Relaxed crystal structures

Cu2Si2PN5 (Cmc21), relaxed in r2SCAN:
{"group": "Cmc2_1", "cell": {"a": 14.65, "b": 5.49, "c": 4.906}, "sites": [["P", "4a", 0, 0.3616, 0], ["Cu", "8b", 0.0869, 0.875, 1.0105], ["Si", "8b", 0.2016, 0.3382, 0.9784], ["N", "4a", 0, 0.3775, 0.3369], ["N", "8b", 0.0946, 0.7752, 0.4082], ["N", "8b", 0.2219, 0.3726, 0.3302]]}

CuBS2 (Pmc21), relaxed in r2SCAN:
{"group": "Pmc2_1", "cell": {"a": 3.228, "b": 6.208, "c": 5.641}, "sites": [["B", "2a", 0, 0.3591, 0], ["Cu", "2b", 0.5, 0.842, 0.0127], ["S", "2a", 0, 0.3679, 0.347], ["S", "2b", 0.5, 0.8074, 0.4053]]}

CuBS2 (C222), relaxed in r2SCAN:
{"group": "C222", "cell": {"a": 22.687, "b": 4.911, "c": 5.05}, "sites": [["B", "2a", 0, 0, 0], ["B", "4e", 0.401, 0, 0], ["B", "4f", 0.3004, 0, 0.5], ["Cu", "2c", 0.5, 0, 0.5], ["Cu", "4f", 0.1023, 0, 0.5], ["Cu", "4e", 0.2013, 0, 0], ["S", "8l", 0.0508, 0.2403, 0.2071], ["S", "8l", 0.1502, 0.6964, 0.2472], ["S", "4k", 0.25, 0.25, 0.3056]]}

Cu2B2SeS3 (P2221), relaxed in r2SCAN:
{"group": "P222_1", "cell": {"a": 9.2, "b": 5.014, "c": 5.109}, "sites": [["B", "2a", 0.8634, 0, 0], ["B", "2b", 0.6204, 0.5, 0], ["Cu", "2b", 0.1446, 0.5, 0], ["Cu", "2a", 0.3766, 0, 0], ["Se", "2c", 0, 0.2101, 0.25], ["S", "2d", 0.5, 0.3038, 0.25], ["S", "4e", 0.2578, 0.249, 0.6939]]}
